Relaxed point defects in HgAl4Mg9Se16 (C2)

Each is one defect in a periodic cell, named by the atoms that it adds and removes. Nearby atoms may have rearranged, and its site needn't be the most stable one. Unless it was free, the lattice is the bulk crystal's, which may come from another functional.

Mg in place of one Se atom (Al12Hg3Mg28Se47, charge +4), relaxed in r2SCAN:
90
Lattice="6.6328 -8.6489 -0.1343 6.6328 8.6489 -0.1343 -3.0649 0 20.5047" pbc="T T T"
Hg 7.334 3.225 -0.131
Se 8.8 -4.302 0.462
Se 8.84 1.221 0.647
Se 2.023 -1.789 0.666
Al 10.697 -2.872 1.032
Al 10.593 2.851 0.997
Al 3.737 -0.281 1.175
Se 5.827 -7.2 1.775
Se 5.691 -1.54 1.905
Se 5.949 4.432 1.933
Al 5.258 2.197 2.227
Mg 7.784 -5.651 2.376
Se 3.062 -4.388 2.85
Se 10.112 -1.661 2.999
Se 3.111 1.309 2.967
Al 11.792 -0.025 3.498
Al 4.891 -3.077 3.575
Mg 7.745 -1.337 3.89
Se 6.837 1.275 3.876
Se 7.047 7.254 3.968
Se 6.987 -4.049 4.189
Mg 8.849 2.751 4.609
Mg 2.355 -0.085 5.013
Se 10.98 1.388 5.256
Se 4.311 -1.656 5.462
Mg 6.295 -5.675 6.13
Mg 6.639 6.044 6.127
Mg 6.101 0.158 6.178
Se 8.165 -1.28 6.509
Se 8.255 4.189 6.643
Se 1.621 1.445 6.871
Mg 10.226 -0.018 7.336
Mg 3.624 -3.039 7.589
Mg 3.425 2.687 8.051
Se 5.601 7.159 8.091
Se 5.691 -4.347 8.165
Se 5.597 1.52 8.202
Mg 7.608 -2.715 8.644
Mg 7.697 2.882 8.825
Mg 0.966 -0.035 8.957
Se 9.72 1.431 9.358
Se 3.025 -1.457 9.481
Se 2.956 4.506 9.618
Mg 5.097 -5.797 10.214
Mg 5.033 -0.027 10.232
Mg 5.101 5.764 10.216
Se 7.094 -1.391 10.77
Se 7.117 4.341 10.81
Se 0.516 1.464 10.948
Mg 9.138 0.015 11.44
Mg 2.513 -2.88 11.594
Mg 2.477 2.961 11.667
Se 4.513 -4.345 12.213
Se 4.473 1.449 12.226
Se 4.524 7.219 12.212
Mg 6.527 -2.897 12.773
Mg 6.53 2.842 12.8
Mg -0.074 -0.033 12.94
Se 8.548 1.454 13.476
Se 1.941 -1.426 13.617
Se 1.924 4.418 13.668
Mg 3.907 -5.722 14.29
Mg 3.928 0.036 14.314
Mg 3.954 5.854 14.302
Se 5.968 -1.533 14.917
Se 5.978 4.278 14.894
Se -0.661 1.407 15.01
Mg 7.999 0.004 15.491
Mg 1.397 -2.853 15.644
Mg 1.369 2.906 15.627
Se 3.374 -4.295 16.349
Se 3.348 1.49 16.342
Se 3.421 7.321 16.344
Al 5.269 -2.97 16.736
Al 5.235 2.833 16.678
Al -1.316 0.005 16.846
Se 7.129 1.509 17.434
Se 7.201 -4.298 17.498
Se 0.613 -1.284 17.601
Se 4.447 4.576 18.238
Se 4.479 -1.27 18.332
Se 4.599 -7.027 18.422
Al -0.238 -2.876 19.149
Al 6.37 0.005 19.112
Al -0.133 2.841 19.332
Se 8.147 -1.582 19.588
Se 1.494 -4.533 19.665
Hg 3.439 -2.848 20.055
Hg 3.691 8.479 20.057
Se 1.719 1.409 20.32

Mg in place of one Se atom (Al12Hg3Mg28Se47, charge -2), loosely relaxed in r2SCAN:
90
Lattice="6.6328 -8.6489 -0.1343 6.6328 8.6489 -0.1343 -3.0649 0 20.5047" pbc="T T T"
Hg 6.791 2.812 -0.077
Hg 6.242 -8.263 0.537
Se 8.599 -4.41 0.525
Se 2.051 -1.507 0.515
Se 8.955 1.446 0.588
Al 10.467 -2.824 0.974
Al 3.819 -0.052 1.005
Al 4.297 -5.614 1.138
Se 5.689 4.429 1.827
Se 5.769 -1.253 1.858
Mg 6.794 -6.211 2.186
Se 9.997 -1.283 2.738
Se 3.045 -4.146 2.825
Se 3.031 1.452 2.83
Al 12.168 0.199 3.29
Al 4.936 -2.876 3.442
Al 4.949 2.861 3.461
Se 6.9 -4.185 4.011
Se 6.837 1.547 3.996
Se 7.012 7.032 4.096
Mg 9.004 -2.743 4.549
Mg 8.934 2.917 4.566
Mg 2.255 -0.093 4.766
Se 10.816 1.328 5.34
Se 4.345 -1.531 5.416
Se 4.228 4.201 5.39
Mg 6.236 -5.872 5.867
Mg 6.338 0.038 5.962
Mg 6.295 5.694 6.04
Se 8.288 -1.483 6.69
Se 8.31 4.244 6.721
Se 1.645 1.385 6.796
Mg 3.702 -2.996 7.436
Mg 10.282 -0.046 7.37
Mg 3.653 2.782 7.456
Se 5.71 -4.455 8.034
Se 5.686 1.362 8.09
Se 5.656 7.11 8.109
Mg 7.678 -2.96 8.681
Mg 7.71 2.808 8.723
Mg 1.045 -0.074 8.804
Se 9.701 1.365 9.432
Se 3.078 -1.516 9.453
Se 3.067 4.245 9.485
Mg 5.099 -5.828 10.094
Mg 5.087 -0.075 10.11
Mg 5.075 5.692 10.132
Se 7.107 -1.513 10.75
Se 7.1 4.261 10.765
Se 0.483 1.374 10.866
Mg 2.489 -2.929 11.516
Mg 9.116 -0.067 11.462
Mg 2.484 2.83 11.549
Se 4.495 -4.397 12.132
Se 4.49 1.349 12.152
Se 4.492 7.105 12.178
Mg 6.489 -2.946 12.782
Mg 6.488 2.81 12.783
Mg -0.141 -0.065 12.889
Se 8.513 1.431 13.448
Se 1.887 -1.462 13.522
Se 1.889 4.316 13.555
Mg 3.88 -5.723 14.268
Mg 3.869 0.012 14.278
Mg 3.885 5.782 14.312
Se 5.902 -1.522 14.85
Se -0.738 1.385 14.917
Se 5.901 4.218 14.853
Mg 7.904 0.024 15.521
Mg 1.265 -2.855 15.608
Mg 1.245 2.916 15.625
Se 3.318 -4.201 16.205
Se 3.283 1.534 16.208
Se 3.308 7.311 16.227
Al 5.177 -2.866 16.787
Al 5.161 2.86 16.777
Al -1.464 0.053 16.877
Se 7.068 -4.233 17.4
Se 0.436 -1.306 17.427
Se 7.037 1.493 17.405
Se 4.382 4.48 18.347
Se 4.432 -7.062 18.355
Se 4.408 -1.213 18.364
Al -0.342 -2.8 19.182
Al 6.349 0.001 19.215
Al -0.376 2.875 19.237
Se 1.43 -4.346 19.476
Se 8.09 -1.575 19.567
Se 1.49 1.403 19.722
Hg 3.391 -2.835 20.263

Mg in place of one Se atom (Al12Hg3Mg28Se47, charge -4), relaxed in r2SCAN:
90
Lattice="6.6328 -8.6489 -0.1343 6.6328 8.6489 -0.1343 -3.0649 0 20.5047" pbc="T T T"
Se 8.558 -4.377 0.433
Hg 6.344 -8.128 0.451
Se 1.941 -1.563 0.511
Al 10.527 -2.923 1.012
Al 3.678 -0.072 1.004
Se 9.718 1.373 1.14
Al 4.552 -5.385 1.25
Se 5.688 4.257 1.671
Se 5.714 -1.183 1.851
Mg 7.029 -6.023 2.1
Se 9.86 -1.473 2.775
Se 3.083 -4.031 2.877
Al 11.827 0.451 2.899
Se 2.99 1.438 2.895
Al 4.945 2.888 3.384
Al 4.99 -2.826 3.459
Se 6.811 1.557 4.016
Se 6.829 7.235 4.03
Se 6.911 -4.149 4.143
Mg 8.9 2.956 4.494
Mg 9.037 -2.83 4.656
Mg 2.201 -0.143 4.766
Se 10.744 1.384 5.32
Se 4.28 4.155 5.43
Se 4.364 -1.479 5.453
Mg 6.186 -5.89 5.878
Mg 6.292 5.767 5.904
Mg 6.361 0.066 5.977
Se 8.296 -1.471 6.744
Se 8.281 4.3 6.692
Se 1.631 1.392 6.808
Mg 10.289 -0.006 7.338
Mg 3.692 -2.984 7.414
Mg 3.661 2.763 7.458
Se 5.692 -4.446 8.061
Se 5.7 1.365 8.127
Se 5.643 7.114 8.081
Mg 7.674 -2.965 8.695
Mg 7.721 2.841 8.682
Mg 1.032 -0.088 8.78
Se 9.687 1.369 9.445
Se 3.072 -1.52 9.46
Se 3.06 4.23 9.495
Mg 5.081 -5.827 10.107
Mg 5.087 -0.086 10.118
Mg 5.071 5.695 10.097
Se 7.101 -1.527 10.771
Se 0.469 1.362 10.845
Se 7.094 4.259 10.752
Mg 2.479 -2.936 11.52
Mg 9.107 -0.071 11.479
Mg 2.473 2.807 11.55
Se 4.484 -4.403 12.146
Se 4.484 1.334 12.153
Se 4.476 7.074 12.162
Mg 6.484 -2.954 12.809
Mg 6.484 2.807 12.781
Mg -0.155 -0.089 12.858
Se 1.874 -1.466 13.512
Se 8.491 1.413 13.463
Se 1.869 4.276 13.554
Mg 3.863 -5.752 14.289
Mg 3.873 -0.013 14.295
Mg 3.892 5.715 14.311
Se 5.903 4.175 14.845
Se 5.915 -1.523 14.851
Se -0.742 1.36 14.858
Mg 1.207 -2.853 15.613
Mg 7.874 0.054 15.61
Mg 1.234 2.871 15.649
Se 3.294 -4.158 16.136
Se 3.284 7.303 16.145
Se 3.3 1.533 16.18
Al 5.197 -2.908 16.795
Al -1.504 0.04 16.839
Al 5.159 2.867 16.901
Se 7.046 -4.296 17.405
Se 0.404 -1.275 17.406
Se 7.062 1.524 17.499
Se 4.262 -7.039 18.189
Se 4.343 4.531 18.329
Se 4.527 -1.261 18.356
Al -0.419 -2.803 19.154
Al -0.521 2.809 19.215
Se 1.406 -4.286 19.492
Al 6.355 0.169 19.494
Se 8.047 -1.569 19.634
Se 1.265 1.39 19.777
Hg 4.141 1.719 19.751
Hg 3.366 -2.737 20.219

Mg in place of one Se atom (Al12Hg3Mg28Se47, charge +1, atomic moments summing to 0.4 μB), relaxed in r2SCAN:
90
Lattice="6.6328 -8.6489 -0.1343 6.6328 8.6489 -0.1343 -3.0649 0 20.5047" pbc="T T T"
Se 8.656 -4.282 0.316
Se 8.759 1.404 0.524
Se 1.934 -1.442 0.611
Al 10.53 3.02 0.67
Al 10.516 -2.822 1.004
Al 3.788 -0.073 0.975
Hg 12.226 0.843 1.001
Se 5.772 -1.24 1.835
Se 5.73 4.462 1.843
Mg 7.543 -5.907 1.962
Se 3.21 -4.357 2.725
Se 9.71 -1.435 2.793
Se 3.077 1.423 2.866
Al 4.992 -2.912 3.367
Al 11.754 -0.314 3.438
Al 5.004 2.889 3.484
Se 6.88 -4.365 3.95
Se 6.832 1.478 3.933
Se 7.005 7.04 4.057
Mg 8.939 2.793 4.516
Mg 8.959 -2.959 4.683
Mg 2.318 -0.139 4.833
Se 10.982 1.244 5.157
Se 4.377 -1.642 5.343
Se 4.301 4.155 5.427
Mg 6.313 -5.875 6.033
Mg 6.337 0.008 5.963
Mg 6.371 5.648 6.081
Se 8.387 4.163 6.625
Se 8.299 -1.511 6.655
Se 1.7 1.347 6.809
Mg 10.346 -0.122 7.318
Mg 3.712 -3.024 7.471
Mg 3.701 2.756 7.533
Se 5.738 -4.445 8.055
Se 5.72 1.321 8.068
Se 5.712 7.085 8.085
Mg 7.713 -2.938 8.728
Mg 7.73 2.791 8.713
Mg 1.068 -0.08 8.88
Se 9.748 1.344 9.319
Se 3.097 -1.532 9.446
Se 3.091 4.26 9.488
Mg 5.109 -5.846 10.131
Mg 5.097 -0.08 10.128
Mg 5.101 5.7 10.161
Se 7.127 -1.492 10.749
Se 7.127 4.257 10.731
Se 0.493 1.379 10.905
Mg 9.141 -0.04 11.415
Mg 2.491 -2.923 11.541
Mg 2.494 2.849 11.564
Se 4.498 -4.396 12.141
Se 4.496 1.365 12.145
Se 4.505 7.14 12.181
Mg 6.501 -2.946 12.76
Mg 6.491 2.828 12.764
Mg -0.147 -0.035 12.957
Se 8.523 1.448 13.412
Se 1.881 -1.449 13.553
Se 1.898 4.334 13.566
Mg 3.871 -5.715 14.268
Mg 3.863 0.036 14.26
Mg 3.874 5.83 14.308
Se 5.902 -1.507 14.825
Se 5.899 4.251 14.85
Se -0.758 1.4 15.028
Mg 7.911 0.041 15.461
Mg 1.269 -2.838 15.62
Mg 1.266 2.941 15.617
Se 3.283 1.536 16.234
Se 3.312 -4.219 16.251
Se 3.277 7.322 16.28
Al 5.2 -2.894 16.697
Al 5.156 2.879 16.722
Al -1.533 0.081 16.96
Se 7.127 -4.168 17.423
Se 7.065 1.539 17.382
Se 0.383 -1.3 17.484
Se 4.468 -1.213 18.3
Se 4.363 4.52 18.327
Se 4.378 -7.102 18.568
Al 6.35 0.047 19.122
Al -0.363 2.848 19.109
Al -0.45 -2.707 19.232
Se 1.407 -4.282 19.45
Se 1.479 1.368 19.695
Se 8.247 -1.265 19.847
Hg 3.347 -2.652 20.162
Hg 3.552 2.932 20.265

Mg in place of one Se atom (Al12Hg3Mg28Se47, charge +3, atomic moments summing to 0.6 μB), relaxed in r2SCAN:
90
Lattice="6.6328 -8.6489 -0.1343 6.6328 8.6489 -0.1343 -3.0649 0 20.5047" pbc="T T T"
Hg 7.183 3.051 0.09
Se 8.769 -4.265 0.455
Se 2.004 -1.8 0.708
Se 9.036 1.074 0.659
Al 10.626 2.818 0.961
Al 10.667 -2.846 1.121
Al 3.687 -0.229 1.152
Se 5.91 -7.154 1.792
Se 5.674 -1.483 1.873
Al 5.453 2.265 2.044
Se 5.751 4.572 2.32
Mg 7.887 -5.638 2.398
Se 3.089 -4.403 2.817
Se 3.248 1.376 2.943
Se 10.081 -1.551 3.048
Al 4.902 -3.058 3.524
Al 11.801 0.043 3.49
Mg 7.717 -1.241 3.855
Se 6.874 1.295 3.902
Se 0.445 -1.295 4.109
Se 7.004 -4.005 4.162
Mg 8.878 2.755 4.591
Mg 2.419 -0.005 4.954
Se 11.014 1.432 5.283
Se 4.323 -1.641 5.436
Mg 6.331 -5.625 6.103
Mg 6.635 6.044 6.054
Mg 6.125 0.173 6.162
Se 8.172 -1.286 6.523
Se 8.263 4.208 6.627
Se 1.65 1.476 6.857
Mg 10.239 -0.023 7.314
Mg 3.632 -3.016 7.554
Mg 3.458 2.697 8.041
Se 5.619 7.143 8.059
Se 5.695 -4.333 8.157
Se 5.621 1.516 8.206
Mg 7.621 -2.712 8.637
Mg 7.718 2.893 8.807
Mg 0.978 -0.032 8.917
Se 9.729 1.422 9.348
Se 3.033 -1.457 9.474
Se 2.968 4.501 9.619
Mg 5.103 -5.798 10.193
Mg 5.047 -0.034 10.226
Mg 5.116 5.768 10.2
Se 7.102 -1.404 10.773
Se 7.122 4.333 10.807
Se 0.511 1.445 10.932
Mg 9.147 0.006 11.434
Mg 2.514 -2.879 11.59
Mg 2.474 2.943 11.658
Se 4.511 -4.356 12.199
Se 4.477 1.442 12.214
Se 4.521 7.193 12.215
Mg 6.526 -2.912 12.773
Mg 6.528 2.843 12.815
Mg -0.089 -0.037 12.943
Se 8.551 1.447 13.462
Se 1.925 -1.432 13.615
Se 1.911 4.386 13.664
Mg 3.903 -5.723 14.29
Mg 3.918 0.035 14.307
Mg 3.949 5.815 14.316
Se 5.952 -1.533 14.891
Se 5.961 4.241 14.925
Se -0.687 1.382 15.023
Mg 7.993 -0.012 15.476
Mg 1.35 2.888 15.644
Mg 1.348 -2.848 15.656
Se 3.346 -4.274 16.319
Se 3.338 1.477 16.326
Se 3.384 7.274 16.342
Al 5.241 -2.952 16.726
Al 5.231 2.801 16.747
Al -1.378 -0.014 16.869
Se 7.147 1.462 17.423
Se 7.134 -4.308 17.476
Se 0.537 -1.32 17.619
Se 4.509 -1.259 18.335
Se 4.47 -7.033 18.397
Se 4.457 4.436 18.375
Al 6.467 -0.071 19.125
Al -0.289 -2.922 19.194
Al -0.253 2.842 19.304
Se 8.204 -1.7 19.6
Se 1.503 -4.522 19.654
Hg 3.431 -2.823 20.06
Hg 3.679 8.462 20.102
Se 1.541 1.38 20.15

Mg in place of one Se atom (Al12Hg3Mg28Se47, charge -1, atomic moments summing to 0.4 μB), loosely relaxed in r2SCAN:
90
Lattice="6.6328 -8.6489 -0.1343 6.6328 8.6489 -0.1343 -3.0649 0 20.5047" pbc="T T T"
Se 8.67 -4.242 0.284
Se 1.886 -1.403 0.547
Se 8.73 1.493 0.509
Al 10.671 2.992 0.675
Al 10.51 -2.768 1.002
Al 3.749 -0.07 0.964
Hg 5.564 -7.552 1.526
Se 5.749 -1.234 1.822
Se 5.709 4.472 1.83
Mg 7.589 -5.895 1.915
Se 3.168 -4.29 2.705
Se 9.667 -1.52 2.86
Se 3.143 1.438 2.881
Al 4.977 -2.921 3.354
Al 11.776 -0.341 3.371
Al 5.052 2.883 3.47
Se 6.862 -4.367 3.973
Se 6.896 1.498 3.962
Se 6.989 6.958 4.179
Mg 9.033 2.794 4.476
Mg 8.947 -3.025 4.707
Mg 2.276 -0.157 4.766
Se 10.964 1.191 5.233
Se 4.381 -1.616 5.342
Se 4.317 4.111 5.455
Mg 6.362 -0.005 5.935
Mg 6.28 -5.914 5.988
Mg 6.383 5.576 6.138
Se 8.299 -1.539 6.689
Se 8.428 4.117 6.658
Se 1.696 1.331 6.795
Mg 10.345 -0.141 7.329
Mg 3.729 -3.022 7.432
Mg 3.705 2.712 7.517
Se 5.743 -4.463 8.049
Se 5.741 1.298 8.076
Se 5.707 7.051 8.13
Mg 7.713 -2.967 8.727
Mg 7.76 2.758 8.714
Mg 1.068 -0.1 8.836
Se 3.106 -1.541 9.435
Se 9.758 1.306 9.367
Se 3.094 4.224 9.49
Mg 5.112 -5.854 10.111
Mg 5.109 -0.097 10.12
Mg 5.098 5.667 10.172
Se 7.137 4.234 10.731
Se 7.134 -1.512 10.759
Se 0.501 1.364 10.874
Mg 9.146 -0.063 11.45
Mg 2.495 -2.927 11.522
Mg 2.494 2.828 11.563
Se 4.505 -4.394 12.121
Se 4.503 1.35 12.139
Se 4.511 7.11 12.188
Mg 6.502 -2.947 12.779
Mg 6.494 2.821 12.77
Mg -0.141 -0.046 12.921
Se 8.528 1.455 13.417
Se 1.886 -1.453 13.527
Se 1.902 4.325 13.554
Mg 3.877 -5.694 14.267
Mg 3.863 0.033 14.27
Mg 3.883 5.809 14.329
Se 5.909 -1.489 14.818
Se 5.905 4.239 14.837
Se -0.745 1.42 14.942
Mg 7.895 0.074 15.495
Mg 1.246 -2.82 15.623
Mg 1.255 2.949 15.626
Se 3.319 -4.159 16.202
Se 3.284 1.554 16.209
Se 3.277 7.356 16.226
Al 5.207 -2.85 16.729
Al 5.152 2.902 16.764
Al -1.534 0.129 16.906
Se 7.12 -4.155 17.401
Se 0.359 -1.257 17.428
Se 7.042 1.545 17.397
Se 4.489 -1.19 18.324
Se 4.327 4.548 18.298
Se 4.328 -7.056 18.438
Al -0.421 2.862 19.092
Al -0.48 -2.677 19.198
Al 6.382 0.062 19.212
Se 1.349 -4.222 19.403
Se 1.386 1.372 19.668
Se 8.269 -1.209 19.898
Hg 3.324 -2.693 20.153
Hg 3.538 2.856 20.284

Mg in place of one Se atom (Al12Hg3Mg28Se47, charge -3, atomic moments summing to 0.4 μB), relaxed in r2SCAN:
90
Lattice="6.6328 -8.6489 -0.1343 6.6328 8.6489 -0.1343 -3.0649 0 20.5047" pbc="T T T"
Se 8.564 -4.336 0.333
Se 1.964 -1.568 0.535
Hg 6.392 -8.217 0.689
Al 10.524 -2.965 0.965
Al 3.7 -0.065 1.007
Se 9.761 1.375 1.235
Al 4.547 -5.338 1.3
Se 5.705 4.279 1.679
Se 5.731 -1.183 1.858
Mg 7.143 -5.863 1.954
Se 9.705 -1.568 2.736
Al 11.527 0.182 2.847
Se 3.074 -3.995 2.872
Se 2.985 1.461 2.887
Al 4.947 2.901 3.385
Al 4.994 -2.818 3.469
Se 6.807 1.556 3.993
Se 6.743 7.313 4.011
Se 6.897 -4.205 4.144
Mg 8.909 2.941 4.446
Mg 9.011 -2.894 4.709
Mg 2.179 -0.126 4.751
Se 10.829 1.365 5.16
Se 4.349 -1.466 5.441
Se 4.303 4.159 5.436
Mg 6.31 5.781 5.897
Mg 6.207 -5.86 5.972
Mg 6.344 0.088 5.971
Se 8.3 4.291 6.645
Se 8.299 -1.441 6.715
Se 1.639 1.386 6.818
Mg 10.33 0.007 7.245
Mg 3.68 -2.963 7.418
Mg 3.668 2.77 7.47
Se 5.688 -4.413 8.077
Se 5.704 1.373 8.123
Se 5.655 7.124 8.06
Mg 7.689 -2.929 8.69
Mg 7.722 2.86 8.667
Mg 1.034 -0.078 8.811
Se 9.705 1.375 9.365
Se 3.071 -1.514 9.467
Se 3.06 4.25 9.485
Mg 5.079 -5.823 10.116
Mg 5.087 -0.075 10.121
Mg 5.074 5.715 10.094
Se 7.095 4.269 10.738
Se 7.105 -1.51 10.76
Se 0.464 1.37 10.868
Mg 9.116 -0.044 11.432
Mg 2.476 -2.928 11.533
Mg 2.476 2.821 11.545
Se 4.48 -4.402 12.15
Se 4.482 1.344 12.15
Se 4.476 7.099 12.153
Mg 6.492 -2.953 12.795
Mg 6.487 2.811 12.772
Mg -0.158 -0.077 12.898
Se 8.49 1.405 13.447
Se 1.875 -1.463 13.531
Se 1.873 4.28 13.55
Mg 3.859 -5.76 14.284
Mg 3.881 -0.008 14.293
Mg 3.882 5.741 14.3
Se 5.913 -1.535 14.845
Se 5.902 4.193 14.837
Se -0.758 1.346 14.92
Mg 1.229 -2.861 15.624
Mg 7.873 0.043 15.603
Mg 1.247 2.865 15.637
Se 3.289 -4.21 16.176
Se 3.313 1.533 16.189
Se 3.269 7.278 16.181
Al 5.2 -2.941 16.77
Al -1.523 0.012 16.893
Al 5.176 2.881 16.858
Se 7.065 -4.303 17.401
Se 0.393 -1.315 17.439
Se 7.065 1.527 17.502
Se 4.269 -7.104 18.312
Se 4.559 -1.268 18.325
Se 4.345 4.464 18.378
Al -0.434 -2.837 19.172
Al -0.486 2.784 19.184
Se 1.403 -4.319 19.537
Al 6.337 0.194 19.501
Se 8.075 -1.508 19.681
Se 1.32 1.388 19.783
Hg 4.163 1.691 19.816
Hg 3.287 -2.639 20.14

Hg in place of one Se atom (Al12Hg4Mg27Se47, charge +2), relaxed in r2SCAN:
90
Lattice="6.6328 -8.6489 -0.1343 6.6328 8.6489 -0.1343 -3.0649 0 20.5047" pbc="T T T"
Se 8.735 -4.421 0.558
Se 8.728 1.355 0.552
Se 2.144 -1.589 0.701
Al 10.206 3.165 0.778
Al 10.554 -2.891 1.007
Al 3.923 0.017 1.107
Se 5.808 -1.302 1.868
Se 5.804 4.47 1.894
Hg 5.917 -6.847 2.011
Se 9.706 -1.39 2.724
Se 3.095 1.485 2.831
Se 3.12 -4.268 2.866
Al 5.041 -2.909 3.484
Al 5.005 2.843 3.504
Al 11.557 -0.295 3.687
Se 6.858 -4.386 3.902
Se 6.941 7.249 3.946
Se 6.86 1.462 3.951
Mg 8.882 -2.972 4.632
Mg 8.847 2.847 4.628
Mg 2.348 0.004 4.805
Se 10.923 1.349 5.265
Se 4.324 -1.582 5.378
Se 4.301 4.217 5.38
Mg 6.35 -5.751 6.035
Mg 6.32 0.017 5.99
Mg 6.34 5.747 6.012
Se 8.296 -1.502 6.631
Se 8.329 4.283 6.658
Se 1.696 1.416 6.809
Mg 10.292 -0.11 7.397
Mg 3.702 -2.961 7.502
Mg 3.711 2.822 7.511
Se 5.712 -4.397 8.081
Se 5.713 1.368 8.07
Se 5.71 7.142 8.056
Mg 7.702 -2.907 8.725
Mg 7.694 2.857 8.725
Mg 1.07 -0.023 8.864
Se 9.712 1.406 9.341
Se 3.086 -1.474 9.469
Se 3.09 4.303 9.481
Mg 5.098 -5.812 10.137
Mg 5.096 -0.034 10.132
Mg 5.102 5.74 10.134
Se 7.118 -1.462 10.754
Se 7.118 4.307 10.753
Se 0.49 1.421 10.895
Mg 9.126 -0.01 11.414
Mg 2.496 -2.887 11.538
Mg 2.501 2.881 11.549
Se 4.492 -4.368 12.154
Se 4.494 1.395 12.162
Se 4.497 7.169 12.168
Mg 6.499 -2.925 12.756
Mg 6.495 2.848 12.759
Mg -0.131 -0.034 12.901
Se 8.521 1.463 13.43
Se 1.892 -1.424 13.563
Se 1.895 4.349 13.571
Mg 3.863 -5.692 14.256
Mg 3.875 0.056 14.263
Mg 3.877 5.83 14.271
Se 5.899 -1.51 14.852
Se 5.901 4.267 14.857
Se -0.733 1.41 14.983
Mg 7.909 0.034 15.45
Mg 1.288 -2.842 15.59
Mg 1.299 2.935 15.606
Se 3.305 -4.227 16.28
Se 3.302 1.53 16.273
Se 3.296 7.31 16.287
Al 5.189 -2.885 16.721
Al 5.175 2.878 16.709
Al -1.465 0.024 16.817
Se 7.094 -4.22 17.417
Se 7.092 1.548 17.385
Se 0.443 -1.311 17.509
Se 4.396 -6.973 18.349
Se 4.43 -1.239 18.352
Se 4.427 4.501 18.37
Al 6.312 0.073 19.087
Al -0.31 -2.824 19.191
Al -0.297 2.927 19.256
Se 1.531 -4.367 19.627
Se 8.107 -1.481 19.636
Se 1.483 1.332 19.682
Hg 3.738 8.436 20.019
Hg 3.666 -2.785 20.35
Hg 3.495 2.948 20.315

Hg in place of one Se atom (Al12Hg4Mg27Se47, charge -2), loosely relaxed in r2SCAN:
90
Lattice="6.6328 -8.6489 -0.1343 6.6328 8.6489 -0.1343 -3.0649 0 20.5047" pbc="T T T"
Hg 7.138 -7.658 0.314
Se 8.734 -4.363 0.464
Se 2.088 -1.488 0.46
Se 8.703 1.55 0.528
Al 10.469 3.255 0.901
Al 10.501 -2.763 0.97
Al 3.874 -0.039 1.01
Se 5.797 -1.288 1.856
Se 5.723 4.482 1.86
Hg 5.416 -6.877 2.202
Se 3.159 1.44 2.821
Se 2.891 -3.989 2.862
Se 9.744 -1.444 2.856
Al 4.929 -2.891 3.45
Al 5.024 2.826 3.454
Al 11.749 -0.167 3.58
Se 6.747 -4.368 3.951
Se 6.92 1.528 4.001
Se 6.944 7.045 4.194
Mg 9.007 2.878 4.535
Mg 8.838 -3.019 4.6
Mg 2.265 -0.072 4.701
Se 4.335 -1.524 5.409
Se 4.255 4.133 5.4
Se 10.821 1.244 5.488
Mg 6.358 0.01 5.945
Mg 6.214 -5.859 5.956
Mg 6.307 5.596 6.094
Se 8.256 -1.58 6.691
Se 8.359 4.186 6.718
Se 1.642 1.374 6.761
Mg 3.701 -2.984 7.429
Mg 10.244 -0.19 7.463
Mg 3.666 2.733 7.457
Se 5.684 -4.452 8.079
Se 5.709 1.329 8.082
Se 5.675 7.044 8.137
Mg 7.67 -2.991 8.722
Mg 7.731 2.767 8.725
Mg 1.049 -0.095 8.759
Se 3.086 -1.513 9.44
Se 9.701 1.31 9.462
Se 3.078 4.219 9.474
Mg 5.086 -5.861 10.111
Mg 5.102 -0.087 10.11
Mg 5.092 5.636 10.156
Se 7.12 -1.518 10.768
Se 0.507 1.374 10.802
Se 7.136 4.231 10.759
Mg 2.518 -2.945 11.49
Mg 9.129 -0.09 11.509
Mg 2.499 2.817 11.54
Se 4.515 -4.404 12.134
Se 4.517 1.355 12.14
Se 4.523 7.089 12.171
Mg 6.502 -2.951 12.792
Mg -0.098 -0.074 12.802
Mg 6.525 2.795 12.782
Se 1.928 -1.444 13.466
Se 8.559 1.446 13.471
Se 1.921 4.325 13.531
Mg 3.928 -5.711 14.296
Mg 3.894 0.03 14.269
Mg 3.918 5.773 14.304
Se 5.948 -1.472 14.829
Se -0.648 1.41 14.803
Se 5.94 4.221 14.833
Mg 1.291 -2.825 15.536
Mg 7.945 0.053 15.544
Mg 1.29 2.958 15.621
Se 3.368 -4.099 16.163
Se 3.313 1.549 16.203
Se 3.368 7.344 16.192
Al -1.389 0.086 16.743
Al 5.243 -2.794 16.777
Al 5.195 2.874 16.768
Se 7.177 -4.111 17.373
Se 0.489 -1.265 17.356
Se 7.076 1.531 17.417
Se 4.489 -6.887 18.051
Se 4.414 4.538 18.285
Se 4.483 -1.199 18.399
Al -0.314 -2.744 19.101
Al -0.331 2.965 19.155
Al 6.378 0.075 19.256
Se 1.453 -4.289 19.478
Se 1.441 1.382 19.635
Se 8.233 -1.257 19.833
Hg 3.53 -2.885 20.324
Hg 3.511 2.927 20.337
